Relaxed structures from a DFT study of these cases:
- interstitial Cl in Al5W (P6322)
- off-center Cl on Al's site in Al5W (P6322)
- off-center Cl on W's site in Al5W (P6322)

They can include metastable forms and reference structures, such as a clean host or a free molecule. Learned potentials proposed many of the starting structures, and made any amorphous part.

A periodic cell (Al180ClW36), relaxed in r2SCAN:
217
Lattice="14.607 0 0 -7.3035 12.65 0 0 0 17.6692" pbc="T T T"
Cl 0 0 0
Al 3.207 0 0
Al 8.067 0 0
Al 12.409 0 0
Al 5.699 1.414 0
Al 1.099 1.903 0
Al -1.604 2.778 0
Al 8.076 2.815 0.013
Al 5.704 4.248 0.013
Al 10.532 4.229 0
Al 0.771 4.408 0.038
Al -1.625 5.643 0
Al 8.131 5.586 0.013
Al 3.27 5.664 0
Al -4.033 6.986 0
Al 5.679 7.007 0
Al 3.229 8.421 0
Al -3.872 9.779 0.038
Al 5.7 9.872 0
Al -6.205 10.747 0
Al 3.101 11.114 0.038
Al -1.604 11.236 0
Al 9.748 0.016 2.208
Al 2.437 1.383 2.216
Al 7.307 1.407 2.218
Al 12.191 1.419 2.216
W 4.883 2.81 2.216
W 9.732 2.824 2.216
Al -2.435 4.23 2.217
Al 2.443 4.2 2.208
Al 7.304 4.217 2.245
Al 4.868 5.619 2.218
Al 9.736 5.624 2.218
Al -0.021 5.658 2.233
W -2.44 7.039 2.207
W 2.428 7.017 2.207
W 7.295 7.016 2.216
Al 0 8.433 2.229
Al 4.858 8.426 2.217
Al 9.719 8.434 2.208
Al -2.393 9.84 2.233
Al 2.414 9.803 2.233
Al 7.283 9.848 2.216
W 0.013 11.244 2.207
Al -2.423 12.644 2.217
W -0.002 2.876 2.256
W -4.812 11.213 2.256
W 4.813 11.21 2.256
Al 0 0 2.403
Al 6.522 0.001 4.424
Al 11.378 0.009 4.426
Al 4.055 1.417 4.422
Al 8.918 1.425 4.423
Al 1.622 2.792 4.426
Al 6.484 2.792 4.43
Al 11.352 2.803 4.422
Al -0.798 4.236 4.434
Al 4.079 4.214 4.423
Al 8.947 4.22 4.43
Al -3.261 5.648 4.424
Al 1.609 5.627 4.417
Al 6.479 5.639 4.43
Al -0.835 7.025 4.436
Al 4.043 7.002 4.424
Al 8.914 7.011 4.423
Al -3.235 8.444 4.417
Al 1.638 8.414 4.436
Al 6.503 8.429 4.422
Al 4.034 9.841 4.434
Al 8.91 9.849 4.426
Al -0.802 9.861 4.436
Al -3.236 11.223 4.434
Al 1.626 11.23 4.417
Al -0.824 1.458 4.461
Al 6.453 11.207 4.461
Al -5.629 12.635 4.461
Al 0 0 6.65
Al 4.875 0.001 6.631
Al 9.735 0.001 6.627
W 2.436 1.405 6.631
W 7.306 1.408 6.632
W 12.172 1.408 6.631
Al 0.004 2.822 6.642
Al 4.871 2.81 6.63
Al 9.738 2.813 6.63
Al 2.437 4.218 6.627
Al 7.304 4.217 6.634
Al 12.168 4.221 6.631
W 0 5.626 6.63
W 4.87 5.619 6.632
W 9.735 5.623 6.632
Al -2.439 7.031 6.629
Al 2.434 7.022 6.629
Al 7.302 7.027 6.63
Al 0 8.433 6.642
Al 4.867 8.428 6.631
Al 9.738 8.43 6.627
W -2.432 9.837 6.63
W 2.432 9.837 6.63
W 7.302 9.838 6.631
Al -4.862 11.235 6.642
Al 0.005 11.247 6.629
Al 4.857 11.243 6.642
Al 3.229 0 8.835
Al 8.096 0 8.835
Al 12.957 0 8.835
Al 0.825 1.429 8.835
Al 5.692 1.422 8.836
Al 10.554 1.423 8.831
Al -1.615 2.797 8.835
Al 3.259 2.798 8.831
Al 8.126 2.794 8.834
Al 0.794 4.222 8.838
Al 5.66 4.216 8.834
Al 10.529 4.218 8.836
Al -1.614 5.641 8.833
Al 3.255 5.639 8.835
Al 8.125 5.64 8.834
Al -4.048 7.012 8.835
Al 0.821 7.01 8.835
Al 5.689 7.009 8.836
Al -1.643 8.434 8.835
Al 3.226 8.432 8.833
Al 8.097 8.428 8.831
Al -4.044 9.852 8.838
Al 0.822 9.856 8.835
Al 5.689 9.853 8.835
Al -6.478 11.221 8.835
Al -1.612 11.228 8.833
Al 3.251 11.227 8.838
Al 0 0 11.019
Al 2.442 1.415 11.027
Al 7.308 1.403 11.04
Al 12.161 1.407 11.027
W -0.002 2.812 11.038
W 4.872 2.813 11.039
W 9.735 2.813 11.039
Al -2.436 4.222 11.039
Al 2.435 4.22 11.042
Al 7.304 4.217 11.028
Al -0.001 5.623 11.039
Al 4.864 5.619 11.04
Al 9.738 5.628 11.04
W -2.434 7.031 11.037
W 2.431 7.027 11.037
W 7.303 7.024 11.039
Al -4.866 8.432 11.042
Al 0 8.433 11.035
Al 4.865 8.429 11.039
Al -2.433 9.84 11.039
Al 2.434 9.837 11.039
Al 7.308 9.828 11.027
W -4.867 11.245 11.038
W 0.002 11.242 11.037
W 4.869 11.242 11.038
Al -2.429 12.649 11.039
Al 2.432 12.649 11.042
Al 1.675 0.015 13.208
Al 6.522 -0.001 13.246
Al 4.067 1.427 13.235
Al 13.756 1.443 13.208
Al 1.607 2.801 13.243
Al 6.501 2.789 13.233
Al 11.338 2.809 13.235
Al -0.8 4.221 13.248
Al 8.941 4.236 13.233
Al -3.26 5.648 13.246
Al 1.61 5.639 13.246
Al 6.468 5.625 13.233
Al -0.824 7.011 13.24
Al 4.042 7.002 13.246
Al -3.225 8.436 13.246
Al 1.644 8.43 13.24
Al 6.505 8.414 13.235
Al 4.048 9.847 13.248
Al -5.681 9.858 13.243
Al -0.819 9.858 13.24
Al -3.248 11.233 13.248
Al 1.615 11.225 13.246
Al 6.479 11.192 13.208
Al 4.074 12.641 13.243
Al 8.93 1.42 13.252
Al 4.069 4.206 13.252
Al 8.912 7.023 13.252
Al 0 0 15.267
W 2.492 1.437 15.413
W 12.117 1.44 15.413
Al 4.911 2.81 15.436
Al 9.718 2.847 15.436
Al 7.304 4.217 15.44
Al 7.282 6.992 15.436
Al 0 8.433 15.424
W 7.302 9.774 15.413
Al 4.881 0.006 15.452
W 7.316 1.406 15.463
Al -0.021 2.802 15.454
Al 2.416 4.216 15.461
Al 12.162 4.224 15.452
W -0.008 5.634 15.453
W 4.863 5.611 15.463
W 9.731 5.633 15.463
Al -2.435 7.031 15.451
Al 2.432 7.026 15.451
Al 4.868 8.42 15.452
Al -4.86 8.45 15.461
W -2.42 9.84 15.453
W 2.429 9.826 15.453
Al 0.003 11.243 15.451
Al 4.887 11.231 15.454
Al -4.866 11.267 15.454
Al 2.445 12.634 15.461
Al 10.405 1.536 17.631
Al 3.432 2.871 17.631
Al 8.074 8.242 17.631
Al 0.827 7.064 17.656
Al -1.6 8.402 17.656
Al 0.772 9.835 17.656

A periodic cell (Al179ClW36), relaxed in r2SCAN:
216
Lattice="14.607 0 0 -7.3035 12.65 0 0 0 17.6692" pbc="T T T"
Al 8.095 0.001 0.002
Al 5.69 1.423 -0.001
Al 3.252 2.793 0
Al 8.123 2.794 0
Al 5.659 4.215 0
Al 8.122 5.638 -0.001
Al 10.558 7.009 0.001
Al 8.098 8.434 0.001
Al 0.82 9.857 -0.001
Al -1.615 11.228 0
Al 4.866 0.001 2.203
Al 2.43 1.402 2.197
Al 7.303 1.404 2.21
Al 12.166 1.406 2.19
W -0.001 2.829 2.176
W 4.866 2.809 2.21
W 9.738 2.81 2.208
Al 2.431 4.221 2.196
Al 7.302 4.214 2.206
Al 12.167 4.216 2.192
Al 0.002 5.631 2.201
Al 4.868 5.621 2.204
Al 9.736 5.622 2.208
W -2.431 7.024 2.207
W 2.431 7.029 2.205
W 7.303 7.024 2.209
Al 0 8.437 2.206
Al 4.865 8.429 2.203
Al 9.738 8.429 2.21
Al -2.433 9.835 2.204
Al 2.433 9.839 2.206
Al 7.297 9.839 2.206
W -4.859 11.232 2.188
W -0.001 11.247 2.211
W 4.861 11.236 2.197
Al 2.439 12.648 2.208
Al 7.299 12.638 2.221
Al -0.821 1.457 4.339
Al 6.506 0.002 4.42
Al 4.033 1.428 4.424
Al 8.916 1.42 4.415
Al 1.597 2.79 4.396
Al 6.479 2.792 4.418
Al 11.349 2.794 4.42
Al -0.804 4.244 4.395
Al 4.074 4.22 4.409
Al 8.946 4.215 4.415
Al 1.605 5.649 4.411
Al 6.479 5.629 4.414
Al 11.345 5.645 4.413
Al -0.826 7.026 4.413
Al 4.044 7.006 4.411
Al 8.913 7.015 4.418
Al -3.233 8.437 4.412
Al 1.641 8.438 4.417
Al 6.5 8.417 4.409
Al 4.05 9.849 4.408
Al -0.823 9.862 4.417
Al 8.903 9.856 4.418
Al -3.256 11.22 4.406
Al 1.62 11.231 4.418
Al 6.484 11.23 4.439
Al -5.656 12.606 4.379
Al 4.118 12.646 4.419
Al 4.851 0.002 6.631
Al 9.756 0.002 6.621
Cl 0 0.434 6.626
W 2.372 1.419 6.623
W 7.304 1.402 6.626
W 12.235 1.419 6.629
Al 4.871 2.817 6.626
Al 9.736 2.817 6.626
Al 0 2.988 6.626
Al -2.443 4.236 6.633
Al 2.443 4.236 6.618
Al 7.304 4.216 6.626
W 4.866 5.616 6.625
W 9.741 5.616 6.627
W 0 5.663 6.626
Al -2.436 7.038 6.625
Al 2.436 7.038 6.627
Al 7.304 7.022 6.626
Al 0 8.448 6.626
Al 4.869 8.419 6.624
Al 9.738 8.419 6.628
W 7.304 9.739 6.626
W -2.441 9.846 6.626
W 2.441 9.846 6.626
Al -4.876 11.207 6.621
Al 4.876 11.207 6.631
Al 0 11.252 6.626
Al 8.101 0.002 8.831
Al 5.691 1.42 8.837
Al 10.574 1.428 8.828
Al 3.258 2.794 8.832
Al 8.128 2.792 8.834
Al 5.661 4.215 8.837
Al 10.533 4.22 8.843
Al -1.605 5.649 8.84
Al 3.262 5.645 8.839
Al 8.128 5.629 8.838
Al -4.044 7.006 8.841
Al 0.826 7.026 8.839
Al 5.694 7.015 8.834
Al -1.641 8.438 8.835
Al 3.233 8.437 8.84
Al 8.107 8.417 8.843
Al -4.05 9.849 8.844
Al 0.823 9.862 8.835
Al 5.704 9.856 8.834
Al -6.484 11.23 8.813
Al -1.62 11.231 8.834
Al 3.256 11.22 8.846
Al -4.118 12.646 8.833
Al 0.821 1.457 8.913
Al -1.597 2.79 8.856
Al 0.804 4.244 8.857
Al 5.656 12.606 8.872
Al 9.741 0.001 11.048
Al 7.304 1.404 11.042
W 4.869 2.81 11.043
W 9.741 2.809 11.042
Al 7.305 4.214 11.046
Al 4.871 5.622 11.044
Al 9.739 5.621 11.048
W -2.431 7.029 11.047
W 2.431 7.024 11.045
W 7.304 7.024 11.043
Al -4.865 8.429 11.049
Al 0 8.437 11.046
Al 4.869 8.429 11.042
Al -2.433 9.839 11.046
Al 2.433 9.835 11.048
Al 7.31 9.839 11.046
W 0.001 11.247 11.041
Al -2.439 12.648 11.043
Al 7.308 12.638 11.031
Al 2.441 1.406 11.062
Al 12.177 1.402 11.055
W 0.001 2.829 11.076
Al -2.431 4.221 11.056
Al 2.44 4.216 11.06
Al -0.002 5.631 11.051
W -4.861 11.236 11.055
W 4.859 11.232 11.064
Al 1.64 0.001 13.254
Al 6.512 0.001 13.25
Al 4.051 1.421 13.256
Al 8.917 1.423 13.252
Al 13.787 1.415 13.257
Al 1.616 2.794 13.262
Al 6.484 2.794 13.252
Al 11.355 2.793 13.252
Al -0.793 4.219 13.261
Al 4.081 4.216 13.256
Al 8.948 4.215 13.252
Al -3.257 5.641 13.256
Al 1.613 5.637 13.256
Al 6.485 5.638 13.253
Al -0.822 7.015 13.256
Al 4.049 7.009 13.251
Al 8.917 7.011 13.254
Al -3.227 8.435 13.254
Al 1.642 8.431 13.254
Al 6.509 8.434 13.251
Al 4.047 9.849 13.257
Al -0.82 9.857 13.253
Al 8.917 9.853 13.256
Al -3.255 11.228 13.255
Al 1.615 11.228 13.252
Al 6.485 11.226 13.255
Al 4.077 12.648 13.259
Al 4.871 -0.001 15.46
Al 9.736 -0.001 15.461
W 2.437 1.405 15.461
W 7.304 1.406 15.461
W 12.17 1.405 15.46
Al 0 2.809 15.461
Al 4.87 2.811 15.462
Al 9.737 2.811 15.459
Al 2.438 4.216 15.462
Al 7.304 4.216 15.461
Al 12.169 4.216 15.459
W 0 5.622 15.461
W 4.871 5.621 15.459
W 9.736 5.621 15.462
Al -2.436 7.028 15.461
Al 2.436 7.028 15.46
Al 7.304 7.028 15.461
Al 0 8.435 15.461
Al 4.87 8.431 15.459
Al 9.737 8.431 15.462
W -2.433 9.839 15.46
W 2.433 9.839 15.461
W 7.304 9.835 15.461
Al -4.87 11.243 15.46
Al 0 11.246 15.461
Al 4.87 11.243 15.461
Al -7.304 12.648 15.461
Al 12.967 0.001 17.667
Al 0.82 1.415 17.664
Al 10.556 1.421 17.665
Al 12.991 2.794 17.659
Al 0.793 4.219 17.66
Al 10.526 4.216 17.666
Al -1.613 5.637 17.665
Al 3.257 5.641 17.665
Al 0.822 7.015 17.665
Al 5.69 7.011 17.667
Al -1.642 8.431 17.667
Al 3.227 8.435 17.667
Al -4.047 9.849 17.664
Al 5.69 9.853 17.665
Al 3.255 11.228 17.666
Al 8.122 11.226 17.666
Al -4.077 12.648 17.662

A periodic cell (Al179ClW36), relaxed in r2SCAN:
216
Lattice="14.607 0 0 -7.3035 12.65 0 0 0 17.6692" pbc="T T T"
Al 8.092 -0.001 -0.001
Al 12.961 -0.001 0.001
Al 0.822 1.424 0.004
Al 5.69 1.421 0.002
Al 8.123 2.792 0
Al 12.994 2.787 0.006
Al 0.781 4.213 -0.001
Al 5.659 4.215 0.001
Al -1.615 5.64 -0.001
Al -4.048 7.01 0.002
Al -1.644 8.433 0
Al 3.227 8.436 0
Al 8.097 8.434 -0.001
Al -4.048 9.856 0
Al 0.821 9.856 -0.001
Al 5.69 9.856 -0.001
Al -6.481 11.228 0
Al -1.614 11.224 -0.002
Al 3.253 11.227 -0.001
Al 2.448 1.383 2.184
Al 7.301 1.404 2.208
Al 12.16 1.398 2.203
W 0.002 2.812 2.242
W 4.861 2.809 2.217
W 9.733 2.807 2.209
Al 2.45 4.238 2.161
Al 7.305 4.214 2.206
Al 12.153 4.215 2.193
Al 0.003 5.635 2.193
Al 4.88 5.633 2.204
Al 9.733 5.623 2.205
W -2.428 7.029 2.212
W 2.436 7.026 2.21
W 7.308 7.03 2.207
Al -4.865 8.437 2.209
Al 0.001 8.437 2.206
Al 4.87 8.436 2.205
Al -2.436 9.837 2.21
Al 2.433 9.837 2.205
Al 7.305 9.837 2.206
W -4.868 11.246 2.211
W -0.004 11.242 2.208
W 4.862 11.241 2.207
Al -2.432 12.642 2.207
Al 2.425 12.647 2.208
Al 7.3 12.644 2.209
Al 1.712 2.811 4.317
Al 1.625 0.019 4.424
Al 4.066 1.406 4.429
Al 8.918 1.419 4.42
Al 13.764 1.387 4.411
Al 6.494 2.791 4.416
Al 11.352 2.783 4.423
Al 4.126 4.234 4.405
Al 8.951 4.215 4.415
Al -0.856 4.252 4.36
Al 1.615 5.627 4.41
Al 6.504 5.647 4.416
Al 11.336 5.648 4.41
Al -0.81 7.022 4.429
Al 4.057 7.014 4.417
Al 8.921 7.016 4.416
Al -3.222 8.431 4.421
Al 1.646 8.434 4.413
Al 6.514 8.431 4.417
Al 4.041 9.848 4.413
Al -5.691 9.863 4.418
Al -0.822 9.855 4.417
Al -3.259 11.221 4.418
Al 1.608 11.224 4.416
Al 6.471 11.211 4.411
Al -0.792 12.647 4.417
Al 4.054 12.631 4.416
W 2.418 1.445 6.628
W 7.296 1.405 6.627
W 12.1 1.364 6.626
Al 4.891 2.813 6.63
Al 9.724 2.802 6.627
Cl 0.287 2.977 6.626
Al 7.314 4.219 6.625
Al 12.132 4.205 6.623
Al 2.573 4.297 6.626
W 0.026 5.589 6.624
W 4.901 5.641 6.626
W 9.743 5.621 6.626
Al -2.429 7.02 6.629
Al 2.447 7.046 6.622
Al 7.316 7.035 6.626
Al -4.863 8.437 6.626
Al 0.001 8.438 6.624
Al 4.877 8.441 6.627
W -2.435 9.839 6.626
W 2.43 9.833 6.625
W 7.305 9.844 6.626
Al -0.001 11.244 6.626
Al 4.854 11.237 6.625
Al -4.873 11.254 6.622
Al -2.43 12.648 6.628
Al 2.428 12.646 6.626
Al 7.273 12.621 6.629
Al 3.241 0.004 8.823
Al 12.955 0.007 8.829
Al 5.692 1.425 8.839
Al 10.532 1.412 8.835
Al 3.246 2.802 8.842
Al 8.115 2.792 8.839
Al 12.952 2.793 8.841
Al 5.668 4.223 8.835
Al 10.51 4.216 8.841
Al -1.605 5.615 8.828
Al 8.124 5.643 8.834
Al 3.296 5.673 8.847
Al -4.042 7.007 8.834
Al 0.816 7.035 8.823
Al 5.708 7.026 8.836
Al -1.649 8.434 8.834
Al 3.229 8.445 8.836
Al 8.103 8.435 8.836
Al -4.048 9.86 8.831
Al 0.819 9.858 8.835
Al 5.691 9.861 8.837
Al -1.615 11.228 8.835
Al 3.253 11.23 8.832
Al 8.124 11.21 8.842
Al 0.786 12.647 8.836
Al 0.82 1.349 8.892
Al 0.856 4.294 8.935
Al 4.872 -0.001 11.046
Al 7.301 1.405 11.047
Al 12.16 1.398 11.049
W 0.002 2.813 11.01
W 4.868 2.814 11.042
W 9.731 2.807 11.045
Al 7.306 4.216 11.047
Al 12.166 4.217 11.043
Al 4.883 5.627 11.048
Al 9.737 5.624 11.046
W -2.433 7.028 11.041
W 2.428 7.022 11.035
W 7.308 7.031 11.045
Al -4.864 8.435 11.043
Al -0.006 8.44 11.045
Al 4.867 8.436 11.046
Al -2.437 9.839 11.042
Al 2.432 9.838 11.044
Al 7.302 9.835 11.047
W -4.864 11.25 11.04
W -0.004 11.242 11.044
W 4.863 11.242 11.043
Al 2.427 12.643 11.044
Al 2.447 1.401 11.059
Al 2.461 4.22 11.09
Al -0.013 5.645 11.068
Al 7.292 12.634 11.059
Al 13.779 1.426 13.246
Al -0.79 4.216 13.248
Al 1.641 8.434 13.25
Al 6.512 0 13.253
Al 4.05 1.422 13.256
Al 8.915 1.42 13.253
Al 1.605 2.787 13.253
Al 6.485 2.793 13.252
Al 11.349 2.792 13.251
Al 4.09 4.213 13.262
Al 8.947 4.217 13.253
Al -3.255 5.64 13.252
Al 1.609 5.645 13.258
Al 6.487 5.641 13.256
Al -0.827 7.016 13.261
Al 4.046 7.01 13.251
Al 8.918 7.012 13.253
Al -3.227 8.433 13.252
Al 6.511 8.432 13.254
Al -5.691 9.856 13.25
Al -0.825 9.858 13.253
Al 4.044 9.855 13.252
Al -3.257 11.226 13.252
Al 1.611 11.225 13.253
Al 6.475 11.225 13.257
Al -5.661 12.648 13.253
Al 4.072 12.648 13.254
Al -0.002 0.002 15.462
W 2.432 1.406 15.459
W 7.302 1.406 15.461
W 12.171 1.405 15.461
Al -0.004 2.809 15.461
Al 4.871 2.809 15.463
Al 9.737 2.81 15.459
Al -2.434 4.214 15.459
Al 2.431 4.215 15.461
Al 7.303 4.215 15.461
W -0.001 5.62 15.462
W 4.867 5.621 15.461
W 9.739 5.621 15.461
Al -2.437 7.026 15.462
Al 2.433 7.03 15.458
Al 7.305 7.029 15.461
Al -4.868 8.434 15.461
Al -0.001 8.434 15.462
Al 4.868 8.434 15.46
W -2.437 9.837 15.461
W 2.434 9.837 15.46
W 7.303 9.84 15.46
Al -4.872 11.244 15.459
Al -0.001 11.244 15.461
Al 4.867 11.245 15.462
Al -2.434 12.649 15.459
Al 2.432 12.649 15.461
Al 10.555 1.419 17.667
Al 3.259 2.788 17.663
Al 10.524 4.212 17.664
Al 8.124 5.64 17.667
Al 3.259 5.652 17.659
Al 0.822 7.013 17.665
Al 5.695 7.014 17.665
Al -4.076 12.643 17.66

A periodic cell (Al179ClW36), relaxed in r2SCAN:
216
Lattice="14.607 0 0 -7.3035 12.65 0 0 0 17.6692" pbc="T T T"
Al 8.093 -0.001 0.003
Al 5.701 1.426 0.006
Al -1.562 2.772 0.008
Al 3.243 2.784 0.019
Al 8.111 2.803 0.001
Al 0.782 4.139 0.027
Al 5.645 4.212 0.002
Al 10.542 4.212 -0.002
Al -1.603 5.626 0.01
Al 3.242 5.622 0.01
Al 8.126 5.622 0.005
Al -4.04 6.999 0.004
Al 0.829 6.985 0.008
Al 5.683 7 0
Al -1.625 8.419 0.003
Al 3.225 8.423 0
Al -4 9.825 0.015
Al 0.817 9.836 0.004
Al 8.195 11.08 0.023
Al -1.596 11.224 0.013
Al 3.207 11.197 0.004
Al -4 12.63 0.029
Al 4.886 0.006 2.227
Al 9.752 0.01 2.209
Al 2.382 1.417 2.18
Al 7.312 1.407 2.214
Al 12.202 1.432 2.2
W 4.881 2.817 2.217
W 9.738 2.814 2.209
Al -2.435 4.235 2.217
Al 2.421 4.211 2.216
Al 7.3 4.217 2.215
Al 0.004 5.632 2.213
Al 4.864 5.622 2.213
Al 9.74 5.62 2.211
W -2.433 7.038 2.216
W 2.438 7.041 2.22
W 7.305 7.023 2.212
Al -4.867 8.431 2.215
Al 0.007 8.431 2.215
Al 4.877 8.433 2.203
Al -2.417 9.843 2.216
Al 2.442 9.838 2.211
Al 7.311 9.83 2.214
W -4.856 11.241 2.219
W 0.014 11.244 2.218
W 4.892 11.257 2.184
Al 0.015 0.046 2.272
W -0.028 2.882 2.296
Al 1.657 0.003 4.437
Al 6.517 0.007 4.421
Al 11.388 0.012 4.408
Al -0.823 1.447 4.447
Al 4.033 1.426 4.402
Al 8.924 1.427 4.418
Al 1.621 2.804 4.436
Al 6.481 2.794 4.422
Al 11.36 2.805 4.415
Al -0.797 4.239 4.436
Al 4.076 4.223 4.421
Al 8.945 4.219 4.421
Al -3.259 5.647 4.425
Al 1.614 5.637 4.419
Al 6.482 5.639 4.42
Al -0.82 7.023 4.425
Al 4.05 7.015 4.42
Al 8.919 7.011 4.42
Al -3.225 8.441 4.421
Al 1.646 8.439 4.423
Al 6.514 8.433 4.419
Al -5.685 9.856 4.422
Al -0.812 9.859 4.422
Al 4.056 9.862 4.411
Al -3.247 11.229 4.422
Al 1.622 11.233 4.417
Al 6.489 11.231 4.418
Al 0.003 0.005 6.637
Al 4.871 0.007 6.622
Al 9.742 0.004 6.623
W 2.438 1.409 6.635
W 7.307 1.408 6.628
W 12.173 1.409 6.628
Al 0.003 2.821 6.641
Al 4.869 2.812 6.626
Al 9.739 2.815 6.626
Al -2.438 4.222 6.627
Al 2.439 4.224 6.629
Al 7.303 4.219 6.626
W 0.003 5.63 6.631
W 4.872 5.626 6.63
W 9.736 5.628 6.631
Al -2.434 7.033 6.63
Al 2.438 7.031 6.629
Al 7.304 7.029 6.626
Al -4.867 8.436 6.627
Al 0.004 8.438 6.629
Al 4.871 8.437 6.625
W -2.432 9.845 6.63
W 2.439 9.843 6.625
W 7.306 9.845 6.623
Al -4.863 11.246 6.632
Al 0.003 11.25 6.628
Al 4.87 11.25 6.621
Al 3.228 0.002 8.838
Al 8.096 0.003 8.833
Al 12.962 0.002 8.832
Al 0.822 1.426 8.84
Al 5.689 1.424 8.835
Al 10.556 1.424 8.832
Al -1.615 2.798 8.838
Al 3.256 2.798 8.839
Al 8.125 2.797 8.833
Al 0.794 4.221 8.841
Al 5.661 4.216 8.835
Al 10.53 4.219 8.834
Al -1.614 5.641 8.836
Al 3.256 5.641 8.837
Al 8.124 5.638 8.835
Al -4.047 7.012 8.834
Al 0.822 7.015 8.837
Al 5.691 7.01 8.833
Al -1.641 8.436 8.834
Al 3.227 8.435 8.833
Al 8.098 8.43 8.829
Al -4.047 9.856 8.838
Al 0.819 9.858 8.832
Al 5.688 9.857 8.828
Al -6.482 11.227 8.834
Al -1.613 11.232 8.833
Al 3.253 11.23 8.829
Al 4.87 -0.001 11.039
Al 9.733 0 11.039
Al 2.434 1.405 11.045
Al 7.302 1.407 11.042
Al 12.165 1.406 11.036
W -0.003 2.809 11.046
W 4.868 2.812 11.046
W 9.735 2.813 11.041
Al -2.437 4.22 11.042
Al 2.432 4.216 11.047
Al 7.302 4.214 11.04
Al -0.001 5.625 11.045
Al 4.866 5.619 11.043
Al 9.738 5.622 11.042
W -2.437 7.032 11.041
W 2.432 7.026 11.044
W 7.303 7.024 11.041
Al -4.867 8.43 11.041
Al -0.002 8.434 11.042
Al 4.867 8.427 11.035
Al -2.434 9.839 11.042
Al 2.428 9.838 11.037
Al 7.306 9.822 11.027
W -4.873 11.244 11.045
W -0.002 11.245 11.041
W 4.86 11.241 11.031
Al 7.301 12.648 11.034
Al 4.052 1.413 13.246
Al 13.777 1.431 13.235
Al 11.345 2.802 13.246
Al -0.804 4.23 13.244
Al 8.941 4.22 13.248
Al 6.477 5.63 13.248
Al 6.506 8.414 13.249
Al 4.03 9.836 13.235
Al 8.913 9.843 13.243
Al -3.249 11.222 13.246
Al 1.61 11.225 13.245
Al 6.459 11.173 13.189
Al -0.792 12.648 13.249
Al 4.075 12.645 13.241
Al 8.918 1.423 13.25
Al 1.615 2.791 13.256
Al 6.479 2.793 13.253
Al 4.069 4.212 13.258
Al -3.255 5.641 13.251
Al 1.612 5.631 13.257
Al -0.824 7.011 13.25
Al 4.042 7.004 13.251
Al 8.914 7.009 13.252
Al -3.225 8.431 13.251
Al 1.636 8.424 13.25
Al -0.817 9.852 13.251
Al -5.662 12.641 13.255
Al 7.157 12.551 15.306
W 12.156 1.41 15.441
Al -0.049 2.865 15.433
Al 4.821 11.21 15.443
W 2.459 1.392 15.456
W 7.303 1.406 15.458
Al 4.863 2.804 15.459
Al 9.728 2.822 15.454
Al 2.42 4.198 15.486
Al 7.296 4.215 15.46
Al 12.158 4.226 15.467
W -0.004 5.631 15.461
W 4.865 5.616 15.457
W 9.734 5.626 15.459
Al -2.433 7.028 15.463
Al 2.431 7.016 15.464
Al 7.298 7.017 15.459
Al -4.863 8.428 15.46
Al 0.004 8.424 15.463
Al 4.864 8.423 15.461
W -2.425 9.835 15.462
W 2.427 9.83 15.453
W 7.301 9.843 15.456
Al -4.843 11.216 15.453
Al 0.001 11.239 15.462
Al -2.419 12.646 15.456
Al 2.425 12.647 15.454
Cl 0.783 0.813 17.203
Al 5.466 12.644 17.635
Al 10.514 1.451 17.657
Al 8.093 8.381 17.664
Al 5.705 9.867 17.66
